Relaxed structures from a DFT study of the aqueous equilibrium [SiO2(OH)2]²⁻ + C6H5NO2 ⇌ [SiO2(C6H4NO2)(OH)]²⁻ + H2O; ligand, in any protonation state: picolinate

They can include metastable forms and fragments. Learned potentials proposed many of the starting structures.

A dissolved species (6 C, 5 H, 1 N, 5 O and 1 Si atoms, charge -2, singlet), relaxed in B3LYP-D4 in a continuum of water:
18
pbc="F F F"
Si 1.849 -1.44 0.086
N 0.266 -0.371 -0.291
C -0.434 -0.674 -1.406
C -1.546 0.052 -1.807
C -1.945 1.143 -1.034
C -1.213 1.465 0.107
C -0.113 0.686 0.469
C 0.627 1.039 1.761
O 1.088 2.201 1.829
O 0.641 0.167 2.671
H -0.057 -1.527 -1.97
H -2.081 -0.237 -2.712
H -2.814 1.741 -1.319
H -1.49 2.314 0.733
O 2.953 -0.348 0.366
O 1.295 -2.205 1.477
O 1.933 -2.479 -1.096
H 1.042 -1.523 2.137

A dissolved species with 12 outer waters (6 C, 29 H, 1 N, 17 O and 1 Si atoms, charge -2, singlet), relaxed in B3LYP-D4 in a continuum of water:
54
pbc="F F F"
Si 0.852 -0.624 -0.377
N -0.738 0.223 -1.051
C -1.073 -0.062 -2.331
C -2.113 0.575 -2.99
C -2.82 1.573 -2.32
C -2.474 1.873 -1.004
C -1.445 1.169 -0.382
C -1.212 1.427 1.1
O -0.778 2.556 1.433
O -1.566 0.499 1.871
H -0.457 -0.817 -2.816
H -2.345 0.297 -4.018
H -3.633 2.11 -2.813
H -3.009 2.637 -0.438
O 1.691 0.566 0.257
O 0.272 -1.69 0.741
O 1.411 -1.372 -1.652
H 0.444 -1.526 1.707
O 1.311 3.114 -0.375
H 0.5 3.259 0.149
H 1.505 2.157 -0.161
O -0.953 0.429 4.515
H -1.28 0.494 3.583
H -0.357 1.201 4.574
O -3.22 -4.753 -0.362
H -2.26 -4.521 -0.291
H -3.227 -5.688 -0.613
O 4.105 1.006 -0.833
H 3.219 0.833 -0.402
H 4.264 1.951 -0.698
O 2.711 0.332 -3.223
H 2.195 -0.349 -2.697
H 3.351 0.656 -2.556
O 2.571 0.773 2.734
H 2.249 0.706 1.787
H 2.017 1.481 3.127
O -0.552 -4.16 -0.185
H -0.184 -4.076 -1.097
H -0.306 -3.303 0.235
O 0.93 -1.341 3.347
H 0.234 -0.858 3.845
H 1.615 -0.641 3.2
O 1.023 2.583 -3.11
H 1.064 2.818 -2.155
H 1.589 1.781 -3.183
O 0.694 2.631 3.739
H 0.887 3.547 3.987
H 0.123 2.684 2.931
O 0.538 -3.596 -2.664
H 0.9 -2.726 -2.286
H 1.319 -4.129 -2.872
O -3.072 -1.59 0.895
H -3.984 -1.274 0.963
H -2.526 -0.845 1.239
